Relaxed structures from a DFT study of interstitial H near the interface of amorphous HfO2 on amorphous InGaZnO4

They can include metastable forms and reference structures, such as a clean host or a free molecule. Learned potentials proposed many of the starting structures, and made any amorphous part.

A periodic cell (Ga20HHf40In20O160Zn20, charge -1), relaxed in r2SCAN:
261
Lattice="11 0 0 0 11 0 0 0 26.3517" pbc="T T T"
O 7.882 1.051 0.056
O 6.064 8.399 0.108
In 1.742 9.314 0.223
O 4.404 5.707 0.43
O 5.197 0.091 0.46
Ga 0.894 4.342 0.712
O 3.452 8.263 0.664
In 9.543 2.167 0.874
O 10.404 5.607 0.893
Zn 5.25 2.031 0.985
O 0.221 7.97 1.117
O 7.641 9.781 1.53
Zn 6.989 7.497 1.591
O 7.195 5.425 1.689
In 4.859 9.564 1.807
In 9.71 9.566 1.848
O 0.762 10.297 1.843
In 1.898 1.047 1.891
O 0.778 2.851 1.985
O 1.863 5.367 1.988
Zn 7.28 0.605 2.053
O 3.673 2.159 2.19
Ga 9.011 5.516 2.226
In 3.659 6.598 2.196
O 8.795 7.457 2.307
O 6.633 2.429 2.352
Ga 0.665 6.771 2.464
O 9.273 0.867 2.636
O 9.241 3.669 2.636
O 5.373 7.75 2.79
O 3.219 10.449 2.819
Zn 2.967 3.775 2.907
Zn 6.202 4.216 2.908
O 2 7.827 3.123
O 5.859 10.864 3.384
O 4.518 4.887 3.474
O 10.475 5.937 3.642
Ga 1.636 9.619 3.562
Zn 4.246 0.941 3.702
Zn 8.157 2.455 3.837
In 0.116 3.851 3.786
O 10.334 9.299 3.917
O 1.237 0.626 4.083
O 7.669 5.998 4.541
In 9.132 7.609 4.515
In 10.203 0.384 4.581
O 2.005 4.002 4.592
In 5.795 7.192 4.767
Ga 6.849 10.389 4.83
O 6.782 3.285 5.017
O 3.68 6.821 4.956
O 7.301 8.662 4.982
O 8.177 0.692 5.211
O 10.206 2.644 5.189
O 3.75 1.74 5.381
O 2.085 9.441 5.42
In 3.648 4.813 5.575
Ga 7.272 4.815 5.897
In 2.032 0.624 6.076
Zn 5.439 2.173 6.056
Ga 3.009 8.019 6.127
O 5.972 0.098 6.307
O 5.645 5.604 6.333
O 9.925 7.517 6.471
O 10.972 10.738 6.48
O 4.774 8.463 6.715
Zn 0.393 8.799 6.774
Ga 10.644 3.063 6.938
Ga 7.741 0.984 7.072
O 0.087 4.777 7.421
O 8.346 4.897 7.396
O 1.829 7.446 7.397
Ga 4.89 10.144 7.459
O 1.014 1.926 7.577
O 3.278 4.51 7.602
Ga 9.771 6.103 7.592
O 9.201 2.167 7.748
O 6.48 2.261 7.684
O 3.147 10.711 7.686
Zn 5.562 6.957 7.752
O 8.454 10.568 8.012
Zn 1.742 5.632 8.129
In 10.387 0.384 8.415
O 7.201 7.276 8.707
O 0.595 9.535 8.828
In 7.802 3.461 8.933
O 5.751 10.425 9.03
Zn 2.082 2.297 9.101
Ga 2.382 9.984 9.237
Ga 4.206 4.537 9.298
O 4.529 6.437 9.29
O 10.287 6.684 9.327
In 7.559 9.207 9.267
Zn 5.5 1.388 9.444
O 3.973 2.673 9.53
O 6.113 4.47 10.039
O 3.65 8.901 9.994
O 2.389 5.432 10.118
Ga 10.903 8.351 10.091
O 2.167 0.465 10.25
O 7.18 1.937 10.27
O 10.043 0.883 10.371
O 9.064 3.978 10.532
In 6.343 6.599 10.587
Ga 3.156 7.149 10.576
O 9.264 9.02 10.601
Ga 9.651 5.7 10.775
O 1.426 2.791 10.86
O 1.399 7.929 11.092
O 6.482 8.807 11.099
Ga 4.9 9.852 11.118
O 5.037 0.68 11.31
In 8.287 0.633 11.401
Zn 0.645 0.583 11.457
In 3.356 1.847 11.591
Ga 1.708 4.41 11.648
O 8.201 6.434 11.622
Zn 6.688 3.306 11.715
O 10.996 5.197 11.922
O 4.555 6.759 11.908
O 3.537 3.95 12.086
In 9.764 3.245 12.444
O 0.241 9.958 12.536
In 8.617 8.43 12.575
O 4.197 9.426 12.789
O 7.878 2.162 12.873
Ga 4.462 5.235 12.925
O 10.929 1.66 12.955
Ga 1.045 8.356 12.991
O 8.171 10.471 13.1
O 6.196 4.54 13.162
O 2.646 1.06 13.377
O 2.018 6.7 13.449
O 10.399 7.472 13.367
Zn 5.495 8.264 13.488
O 1.247 3.947 13.607
Zn 7.753 5.808 13.76
O 7.199 7.633 13.827
Zn 10.214 10.916 13.822
O 9.363 4.606 13.988
Hf 0.234 5.711 14.136
Zn 3.267 10.351 14.168
H 9.35 1.159 14.53
Hf 1.341 2.136 14.479
Hf 7.366 0.935 14.738
O 1.836 8.858 14.733
O 4.271 5.499 14.753
O 5.535 2.248 15.049
Hf 2.985 7.142 15.273
O 4.702 8.223 15.325
Hf 5.712 4.212 15.403
O 0.481 0.257 15.463
O 7.339 5.267 15.727
O 5.808 10.823 15.652
O 8.132 2.451 15.848
O 10.862 2.769 15.803
O 1.648 5.67 15.832
O 2.763 2.609 15.892
O 10.195 6 15.907
O 8.396 10.71 15.975
O 3.151 10.785 16.07
Hf 9.188 4.218 16.195
Hf 9.775 1.052 16.494
Hf 4.448 1.252 16.512
Hf 1.274 9.771 16.706
Hf 5.851 9.051 16.765
O 7.502 8.012 16.932
O 2.381 7.875 17.132
O 10.78 8.262 17.112
O 5.367 4.269 17.325
Hf 0.581 6.422 17.427
Hf 1.773 3.36 17.541
O 10.909 4.314 17.618
O 10.453 10.613 17.846
O 5.08 7.423 17.887
O 5.813 1.459 18.021
O 8.338 4.628 17.98
Hf 6.78 6.115 18.086
Hf 9.023 8.801 18.096
O 9.337 1.992 18.281
O 3.455 2.284 18.296
O 2.203 10.27 18.378
O 5.079 9.935 18.5
O 2.137 5.15 18.558
O 7.929 10.387 18.684
O 1.021 2.028 18.76
Hf 3.541 8.506 18.986
Hf 5.221 3.221 19.13
O 8.135 7.186 19.166
Hf 9.846 3.796 19.287
O 10.607 6.094 19.303
Hf 9.65 0.465 19.636
Hf 2.547 0.846 19.697
O 5.85 5.3 19.663
O 1.671 7.769 19.686
Hf 6.304 0.266 19.759
O 9.988 8.865 19.965
O 6.842 2.495 20.142
O 4.55 1.275 20.389
Hf 1.402 5.769 20.369
O 8.658 4.795 20.546
O 0.481 0.175 20.631
O 4.274 7.602 20.638
O 2.993 9.924 20.618
O 0.443 4.043 20.742
O 9.667 2.247 20.763
O 4.17 3.834 20.775
Hf 9.271 6.726 20.87
O 8.114 0.222 20.981
Hf 0.791 9.119 21.019
O 2.272 1.989 21.413
O 5.987 9.921 21.435
Hf 4.707 5.721 21.547
Hf 7.567 3.523 21.705
O 0.176 7.018 21.745
O 7.901 7.829 21.845
Hf 0.376 2.248 21.86
O 2.576 5.935 21.978
Hf 4.185 9.216 22.235
Hf 4.136 2.335 22.307
O 6.537 5.193 22.261
Hf 7.904 9.782 22.386
O 2.082 8.686 22.598
O 10.069 9.54 22.572
O 4.035 0.218 22.835
O 6.177 2.416 22.864
O 8.978 5.659 22.873
O 5.102 7.381 23.075
O 4.171 4.285 23.198
O 8.724 2.898 23.256
Hf 1.546 6.955 23.432
O 0.608 0.816 23.45
O 0.414 3.397 23.519
Hf 7.267 6.716 23.541
O 8.522 0.115 24.021
O 7.267 8.755 24.116
O 3.274 2.12 24.294
Hf 9.7 4.426 24.336
Hf 10.408 10.415 24.362
O 3.97 9.258 24.506
O 6.129 0.302 24.557
Hf 7.319 1.992 24.563
O 0.114 6.02 24.603
O 2.968 6.334 24.698
Hf 4.132 0.237 24.854
O 5.908 5.831 24.87
O 0.619 8.632 24.881
Hf 1.208 2.065 24.991
Hf 4.016 4.344 25.159
O 8.496 6.347 25.274
Hf 4.598 7.412 25.297
O 8.253 3.599 25.613
O 5.585 3.063 25.717
Hf 7.28 10.021 25.78
O 10.802 0.812 25.921
O 10.759 3.351 25.923
Hf 10.167 7.273 25.86
O 9.311 9.253 25.907
O 2.276 3.689 26.003
O 2.39 0.381 26.105
Zn 6.868 4.832 26.235

A periodic cell (Ga20HHf40In20O160Zn20, net moment 1 μB), relaxed in r2SCAN:
261
Lattice="11 0 0 0 11 0 0 0 26.3517" pbc="T T T"
O 7.853 1.055 0.044
O 6.037 8.408 0.105
In 1.709 9.33 0.231
O 4.359 5.717 0.421
O 5.16 0.099 0.454
Ga 0.863 4.353 0.719
O 3.423 8.279 0.661
In 9.506 2.188 0.882
O 10.367 5.612 0.876
Zn 5.225 2.039 0.991
O 0.204 7.975 1.122
O 7.613 9.799 1.531
Zn 6.961 7.521 1.607
O 7.166 5.452 1.688
In 4.831 9.586 1.82
O 0.739 10.31 1.848
In 1.875 1.065 1.912
In 9.686 9.581 1.864
O 0.743 2.859 1.979
O 1.826 5.379 2.001
Zn 7.259 0.618 2.075
O 3.653 2.183 2.199
Ga 8.985 5.539 2.223
In 3.63 6.607 2.191
O 6.623 2.45 2.328
O 8.774 7.483 2.303
Ga 0.65 6.799 2.489
O 9.249 0.882 2.636
O 9.22 3.692 2.622
O 5.332 7.769 2.791
O 3.201 10.473 2.829
Zn 2.962 3.797 2.938
Zn 6.176 4.226 2.904
O 1.994 7.844 3.144
O 5.841 10.884 3.401
O 4.505 4.931 3.479
O 10.443 5.961 3.642
Ga 1.627 9.637 3.581
Zn 4.231 0.97 3.715
Zn 8.163 2.475 3.836
In 0.098 3.877 3.777
O 10.322 9.313 3.931
O 1.227 0.639 4.085
O 7.619 6.018 4.518
In 9.1 7.629 4.527
In 10.195 0.402 4.588
O 1.982 4.007 4.616
In 5.75 7.181 4.757
Ga 6.827 10.395 4.849
O 6.777 3.28 5.004
O 3.65 6.809 5.04
O 7.26 8.661 4.996
O 8.175 0.685 5.223
O 10.165 2.672 5.17
O 3.742 1.782 5.397
O 2.091 9.469 5.447
In 3.624 4.789 5.625
Ga 7.249 4.824 5.865
In 2.033 0.65 6.081
Zn 5.456 2.173 6.053
Ga 3.007 8.051 6.178
O 5.98 0.118 6.338
O 5.615 5.566 6.379
O 9.919 7.563 6.48
O 10.987 10.794 6.496
O 4.764 8.505 6.758
Zn 0.377 8.855 6.767
Ga 10.617 3.12 6.906
Ga 7.782 0.999 7.079
O 8.359 4.925 7.332
O 0.098 4.824 7.404
O 1.821 7.527 7.467
Ga 4.894 10.182 7.502
O 1.008 1.996 7.574
Ga 9.764 6.139 7.591
O 6.494 2.264 7.702
O 3.178 4.46 7.716
Zn 5.645 7.011 7.721
O 3.171 10.822 7.749
O 9.221 2.197 7.763
O 8.525 10.64 8.078
Zn 1.702 5.738 8.171
In 10.456 0.472 8.45
Zn 2.261 2.799 8.735
O 7.291 7.292 8.685
In 7.776 3.54 8.871
O 0.61 9.609 8.852
O 5.806 10.443 9.059
Ga 4.301 4.616 9.342
O 4.596 6.502 9.271
O 10.362 6.687 9.334
In 7.63 9.23 9.259
Ga 2.392 10.077 9.268
Zn 5.589 1.427 9.436
O 4.039 2.722 9.526
Ga 10.951 8.348 10.046
O 3.684 8.975 9.983
O 6.158 4.528 10.071
O 2.459 5.563 10.149
O 9.26 4.021 10.245
O 7.251 2.055 10.311
O 2.064 0.403 10.449
O 10.104 0.95 10.491
O 1.49 3.005 10.647
In 6.407 6.65 10.567
Ga 3.236 7.25 10.574
O 9.322 9.018 10.594
Ga 9.697 5.712 10.795
O 1.429 7.998 11.131
O 6.539 8.804 11.089
Ga 4.984 9.897 11.078
O 5.077 0.73 11.281
In 10.545 2.856 11.402
In 8.215 0.681 11.47
In 3.321 1.826 11.451
O 8.233 6.388 11.64
Zn 0.646 0.161 11.675
Ga 1.878 4.559 11.657
Zn 6.702 3.308 11.777
O 0.04 5.067 11.883
O 4.603 6.789 11.92
O 3.63 3.936 12.038
In 8.701 8.44 12.56
O 10.981 9.723 12.707
O 4.306 9.459 12.763
Ga 4.516 5.246 12.9
O 10.788 1.541 13.043
O 7.716 2.11 13.013
Ga 0.996 8.182 13.009
O 8.119 10.474 13.102
O 2.601 0.97 13.243
O 6.221 4.551 13.206
O 10.391 7.229 13.338
O 2.006 6.53 13.414
O 1.336 3.819 13.507
Zn 5.569 8.272 13.467
H 8.955 3.57 13.635
Zn 7.748 5.822 13.74
O 7.281 7.661 13.833
O 9.278 4.426 13.987
Zn 10.097 10.793 13.994
Hf 0.252 5.503 14.093
Zn 3.29 10.294 14.11
Hf 1.388 2.04 14.418
Hf 7.328 0.986 14.703
O 4.231 5.452 14.729
O 1.844 8.766 14.664
O 5.58 2.244 15.14
Hf 2.966 7.069 15.257
O 4.688 8.144 15.283
Hf 5.664 4.221 15.431
O 0.582 0.268 15.466
O 8.866 10.904 15.503
O 7.326 5.227 15.717
O 5.964 10.792 15.718
O 8.359 2.377 15.781
O 2.814 2.526 15.831
O 1.63 5.557 15.824
O 10.18 5.915 15.832
O 0.043 2.792 15.862
O 3.241 10.678 16.012
Hf 9.13 4.24 16.268
Hf 4.441 1.205 16.541
Hf 9.976 1.161 16.61
Hf 1.274 9.708 16.682
Hf 5.787 8.997 16.755
O 7.473 8.034 16.927
O 2.345 7.813 17.096
O 10.749 8.217 17.087
Hf 1.728 3.334 17.435
O 5.355 4.307 17.357
Hf 0.546 6.37 17.408
O 10.833 4.298 17.655
O 10.456 10.579 17.818
O 5.036 7.39 17.904
O 5.804 1.464 18.023
O 8.262 4.604 18.017
Hf 9.006 8.749 18.125
Hf 6.71 6.1 18.157
O 9.291 1.969 18.327
O 3.425 2.281 18.256
O 2.209 10.242 18.32
O 2.067 5.133 18.526
O 5.047 9.923 18.481
O 0.981 1.93 18.572
O 7.923 10.392 18.561
Hf 3.506 8.488 19.004
Hf 5.177 3.207 19.148
O 8.094 7.178 19.194
Hf 9.804 3.765 19.342
O 10.56 6.117 19.301
Hf 6.275 0.247 19.733
Hf 9.638 0.395 19.654
Hf 2.512 0.825 19.666
O 5.815 5.293 19.716
O 1.637 7.768 19.674
O 9.95 8.941 19.96
O 6.805 2.493 20.151
O 4.518 1.263 20.352
Hf 1.361 5.762 20.352
O 0.496 0.161 20.596
O 8.624 4.771 20.576
O 4.234 7.595 20.646
O 2.963 9.921 20.593
O 0.414 4.018 20.708
O 9.674 2.182 20.778
O 4.131 3.826 20.782
O 8.069 0.174 20.92
Hf 9.233 6.696 20.915
Hf 0.768 9.115 21.031
O 2.237 1.991 21.354
O 5.95 9.919 21.423
Hf 4.649 5.72 21.59
Hf 7.478 3.532 21.734
O 0.14 7.024 21.732
O 7.872 7.834 21.846
Hf 0.359 2.228 21.883
O 2.521 5.929 21.97
Hf 4.155 9.222 22.245
Hf 4.088 2.327 22.309
O 6.492 5.203 22.29
Hf 7.867 9.782 22.392
O 2.055 8.685 22.59
O 10.045 9.557 22.554
O 3.996 0.22 22.825
O 6.116 2.407 22.863
O 8.948 5.683 22.874
O 5.064 7.388 23.078
O 4.125 4.289 23.201
O 8.658 2.924 23.261
O 0.593 0.812 23.446
Hf 1.508 6.958 23.445
O 0.371 3.4 23.514
Hf 7.234 6.731 23.56
O 8.491 0.119 24.001
O 7.232 8.764 24.112
O 3.228 2.118 24.276
Hf 9.664 4.431 24.351
Hf 10.371 10.419 24.368
O 3.937 9.268 24.498
O 6.095 0.302 24.551
Hf 7.268 2.003 24.585
O 0.075 6.027 24.598
O 2.935 6.343 24.687
Hf 4.097 0.244 24.859
O 5.873 5.842 24.877
O 0.59 8.633 24.878
Hf 1.176 2.066 25.005
Hf 3.985 4.352 25.169
O 8.464 6.348 25.273
Hf 4.562 7.425 25.312
O 8.222 3.604 25.629
O 5.548 3.056 25.701
Hf 7.248 10.031 25.788
O 10.76 0.815 25.906
O 10.73 3.357 25.919
Hf 10.137 7.28 25.872
O 9.279 9.256 25.901
O 2.243 3.696 26
O 2.356 0.4 26.104
Zn 6.855 4.861 26.239

A periodic cell (Ga20HHf40In20O160Zn20, charge -1), relaxed in r2SCAN:
261
Lattice="11 0 0 0 11 0 0 0 26.3517" pbc="T T T"
O 7.845 1.049 0.053
O 6.044 8.399 0.106
In 1.718 9.319 0.233
O 4.369 5.717 0.438
O 5.157 0.098 0.456
Ga 0.872 4.354 0.724
O 3.434 8.277 0.672
In 9.5 2.196 0.886
O 10.365 5.606 0.898
Zn 5.235 2.036 1.003
O 0.217 7.972 1.116
O 7.604 9.797 1.535
Zn 6.984 7.544 1.621
O 7.179 5.461 1.709
In 4.834 9.593 1.828
O 0.75 10.312 1.839
In 1.876 1.068 1.915
In 9.692 9.61 1.859
O 0.754 2.873 1.992
O 1.841 5.391 1.988
Zn 7.272 0.624 2.08
O 3.657 2.184 2.195
In 3.641 6.618 2.217
O 6.631 2.459 2.344
Ga 8.991 5.546 2.264
O 8.803 7.5 2.294
Ga 0.657 6.797 2.482
O 9.275 0.854 2.606
O 9.221 3.687 2.659
O 5.354 7.783 2.792
O 3.2 10.475 2.835
Zn 2.962 3.794 2.935
Zn 6.184 4.243 2.927
O 1.99 7.854 3.138
O 5.841 10.9 3.397
O 4.499 4.934 3.478
O 10.457 5.967 3.648
Ga 1.611 9.644 3.585
Zn 4.226 0.97 3.722
In 0.112 3.883 3.8
Zn 8.133 2.502 3.865
O 10.352 9.344 3.925
O 1.229 0.669 4.077
O 7.662 6.065 4.499
In 9.135 7.665 4.524
In 10.201 0.434 4.595
O 2.001 4.051 4.608
In 5.783 7.271 4.778
Ga 6.841 10.452 4.851
O 6.749 3.359 5.016
O 3.671 6.883 4.992
O 7.306 8.726 4.973
O 8.168 0.777 5.186
O 10.21 2.681 5.206
O 3.745 1.792 5.389
O 2.08 9.496 5.442
In 3.652 4.87 5.591
Ga 7.269 4.9 5.866
In 2.025 0.692 6.084
Zn 5.429 2.231 6.085
Ga 3.017 8.089 6.169
O 5.994 0.173 6.336
O 5.659 5.697 6.35
O 9.955 7.596 6.463
O 10.995 10.829 6.501
O 4.779 8.57 6.72
Zn 0.399 8.892 6.787
Ga 10.645 3.143 6.947
Ga 7.778 1.06 7.073
O 8.361 4.996 7.345
O 0.116 4.86 7.378
O 1.841 7.549 7.461
Ga 4.903 10.237 7.499
O 1.012 2.009 7.623
O 3.272 4.572 7.629
Ga 9.797 6.179 7.582
O 6.486 2.314 7.714
Zn 5.644 7.095 7.742
O 3.162 10.837 7.721
O 9.207 2.251 7.771
O 8.527 10.648 7.984
Zn 1.743 5.719 8.131
In 10.423 0.498 8.463
O 7.266 7.436 8.709
In 7.767 3.606 8.88
O 0.62 9.652 8.888
Zn 2.132 2.421 9.086
O 5.75 10.521 9.084
Ga 4.232 4.66 9.287
O 4.553 6.588 9.26
O 10.368 6.727 9.314
Ga 2.409 10.121 9.266
In 7.629 9.359 9.354
Zn 5.571 1.495 9.482
O 3.986 2.767 9.578
O 6.102 4.609 10.004
Ga 10.973 8.367 10.075
O 3.66 9.04 10.052
O 9.269 4.071 10.248
O 2.483 5.526 10.151
O 2.13 0.576 10.333
O 7.216 2.185 10.37
O 10.162 1.054 10.501
In 6.38 6.702 10.549
Ga 3.223 7.265 10.563
O 9.357 8.998 10.675
Ga 9.687 5.772 10.776
O 1.422 3.001 10.857
O 1.447 7.962 11.129
Ga 4.978 9.945 11.136
O 6.501 8.808 11.166
In 8.185 0.551 11.283
O 5.117 0.781 11.363
Zn 0.713 0.315 11.646
In 3.396 1.897 11.586
In 10.432 2.952 11.576
O 8.207 6.405 11.628
Zn 6.661 3.405 11.735
Ga 1.852 4.614 11.723
O 0.025 5.176 11.897
O 4.583 6.813 11.932
O 3.595 3.965 12.143
In 8.614 8.445 12.591
O 0.168 9.835 12.687
O 4.3 9.501 12.816
Ga 4.522 5.288 12.923
Ga 1.016 8.218 13.014
O 10.755 1.57 13.122
O 7.813 2.202 13.054
O 6.215 4.543 13.205
O 8.116 10.555 13.153
O 2.547 0.969 13.258
O 1.999 6.563 13.424
O 10.373 7.356 13.396
H 8.395 2.878 13.472
Zn 5.528 8.238 13.47
O 1.273 3.879 13.56
Zn 7.83 5.772 13.739
O 7.238 7.6 13.857
O 9.337 4.48 14.019
Zn 10.127 10.784 13.96
Hf 0.131 5.563 14.119
Zn 3.234 10.297 14.142
Hf 1.355 2.095 14.431
Hf 7.362 0.848 14.747
O 1.839 8.771 14.721
O 4.235 5.446 14.755
O 5.599 2.192 15.118
Hf 2.944 7.042 15.268
O 4.672 8.126 15.3
Hf 5.654 4.178 15.422
O 0.602 0.267 15.505
O 8.909 10.809 15.548
O 7.302 5.181 15.74
O 8.385 2.296 15.768
O 2.822 2.537 15.84
O 1.605 5.561 15.848
O 6.003 10.753 15.773
O 0.047 2.772 15.908
O 10.16 5.963 15.933
O 3.271 10.678 16.044
Hf 9.151 4.217 16.196
Hf 4.444 1.211 16.546
Hf 9.989 1.123 16.626
Hf 1.279 9.693 16.696
Hf 5.777 8.941 16.775
O 7.477 8.002 16.936
O 2.359 7.798 17.129
O 10.768 8.224 17.125
O 5.332 4.231 17.349
Hf 0.554 6.366 17.441
Hf 1.727 3.321 17.455
O 10.844 4.284 17.666
O 5.041 7.34 17.916
O 10.457 10.562 17.866
O 5.801 1.424 18.041
O 8.275 4.561 17.995
Hf 6.737 6.047 18.138
Hf 9.009 8.727 18.134
O 9.29 1.941 18.341
O 3.424 2.246 18.267
O 2.219 10.218 18.341
O 5.058 9.868 18.518
O 0.984 1.916 18.604
O 2.079 5.104 18.557
O 7.926 10.365 18.588
Hf 3.505 8.453 19.011
Hf 5.176 3.176 19.156
O 8.096 7.141 19.191
Hf 9.788 3.752 19.322
O 10.562 6.088 19.325
Hf 6.268 0.21 19.744
Hf 9.627 0.386 19.669
Hf 2.508 0.802 19.675
O 5.825 5.245 19.702
O 1.633 7.738 19.692
O 9.943 8.878 19.985
O 6.806 2.465 20.16
O 4.515 1.239 20.368
Hf 1.36 5.729 20.373
O 0.483 0.137 20.613
O 8.619 4.758 20.578
O 2.956 9.89 20.611
O 0.406 3.994 20.721
O 4.233 7.561 20.658
O 9.653 2.175 20.795
O 4.124 3.805 20.79
O 8.06 0.153 20.939
Hf 9.235 6.685 20.916
Hf 0.767 9.087 21.04
O 2.233 1.968 21.368
O 5.945 9.892 21.443
Hf 4.652 5.692 21.59
Hf 7.489 3.507 21.731
O 0.14 7 21.755
Hf 0.351 2.216 21.883
O 7.865 7.815 21.852
O 2.522 5.905 21.99
Hf 4.085 2.307 22.315
O 6.494 5.183 22.289
Hf 4.151 9.199 22.255
Hf 7.867 9.762 22.406
O 2.051 8.664 22.607
O 10.038 9.538 22.569
O 3.993 0.2 22.833
O 6.114 2.392 22.867
O 8.949 5.668 22.885
O 5.067 7.37 23.091
O 4.131 4.272 23.213
O 8.648 2.914 23.284
O 0.589 0.8 23.455
O 0.362 3.386 23.52
Hf 1.507 6.939 23.457
Hf 7.23 6.712 23.56
O 8.488 0.101 24.016
O 7.237 8.743 24.124
O 3.225 2.1 24.278
Hf 9.662 4.421 24.362
Hf 10.371 10.409 24.376
O 3.933 9.253 24.51
O 6.093 0.289 24.553
Hf 7.252 2 24.599
O 0.073 6.015 24.619
O 2.938 6.33 24.703
Hf 4.094 0.231 24.864
O 5.873 5.82 24.885
O 0.585 8.623 24.887
Hf 1.175 2.058 25.009
Hf 3.997 4.348 25.18
O 8.459 6.329 25.286
Hf 4.567 7.413 25.327
O 5.551 3.038 25.703
O 8.227 3.592 25.656
Hf 7.248 10.024 25.792
O 10.754 0.815 25.911
O 10.737 3.356 25.93
Hf 10.132 7.272 25.889
O 9.279 9.251 25.915
O 2.25 3.687 26.003
O 2.353 0.392 26.105
Zn 6.886 4.885 26.254
